Relaxed structures: I41/amd Sn(100) on Fd-3m LiZn(100)

2 cells of Sn(100) on 2 of LiZn(100), with [001] along [001]; the film is strained by +4.1% and −4.6% in the plane and +0.5% along its normal. The learned potential PET-MAD placed the film on the substrate, for up to three pairs of terminations. DFT then relaxed up to 6 Å on each side of the interface, with the rest of the substrate held and the rest of the film rigid, and the same atoms of each slab alone.

The interface (Li16Sn16Zn16), relaxed in r2SCAN+rVV10:
48
Lattice="4.2967 4.2967 0 -4.2967 4.2967 0 0 0 34.56" pbc="T T F"
Li -2.151 4.3 6.529
Li 2.146 4.3 6.529
Zn -0.006 2.149 6.969
Zn -0.006 6.446 6.969
Zn -0.001 0.001 8.27
Zn -0.001 4.298 8.27
Li -2.151 2.151 8.366
Li 2.146 2.151 8.366
Zn -2.148 4.298 9.787
Zn 2.148 4.298 9.787
Li 0 2.149 9.87
Li 0 6.446 9.87
Zn -2.149 2.149 11.306
Zn 2.147 2.149 11.306
Li -4.296 4.297 11.3
Li 0.001 4.297 11.3
Zn -0.001 2.147 12.821
Li -2.149 4.296 12.824
Li 2.147 4.297 12.823
Zn -0.002 6.443 12.82
Li 2.147 2.148 14.335
Zn -0.003 4.295 14.345
Zn 4.293 4.293 14.345
Li 2.146 6.443 14.334
Li 0 2.146 15.789
Zn -2.155 4.293 15.802
Zn 2.146 4.297 15.804
Li -0.003 6.44 15.793
Zn -2.151 6.441 17.295
Zn 2.148 6.443 17.299
Li -0.006 4.29 17.404
Li 4.292 4.295 17.404
Sn 0.013 2.153 19.324
Sn -0.023 6.431 19.318
Sn -2.164 4.275 19.387
Sn 2.154 4.309 19.385
Sn -0.043 2.121 22.392
Sn -0.095 6.38 22.387
Sn -2.236 4.225 22.471
Sn 2.095 4.276 22.465
Sn 0.882 3.044 25.349
Sn -3.203 3.253 25.341
Sn 3.03 5.193 25.349
Sn -1.054 5.402 25.341
Sn -0.046 2.125 28.142
Sn -2.282 4.178 28.133
Sn 2.102 4.273 28.142
Sn -0.133 6.326 28.133

The strained slab of I41/amd Sn(100) alone (Sn16), relaxed in r2SCAN+rVV10:
16
Lattice="4.2967 4.2967 0 -4.2967 4.2967 0 0 0 21.6" pbc="T T F"
Sn 0.663 2.813 6.568
Sn -1.477 4.97 6.564
Sn 2.812 4.961 6.568
Sn 0.671 7.118 6.564
Sn -0.371 1.784 9.319
Sn -2.597 3.854 9.316
Sn 1.782 3.927 9.319
Sn -0.443 5.998 9.316
Sn 0.552 2.707 12.303
Sn 2.7 4.856 12.303
Sn -1.384 5.065 12.295
Sn 0.764 7.213 12.295
Sn -0.376 1.788 15.096
Sn -2.612 3.841 15.087
Sn 1.772 3.936 15.096
Sn -0.463 5.989 15.087
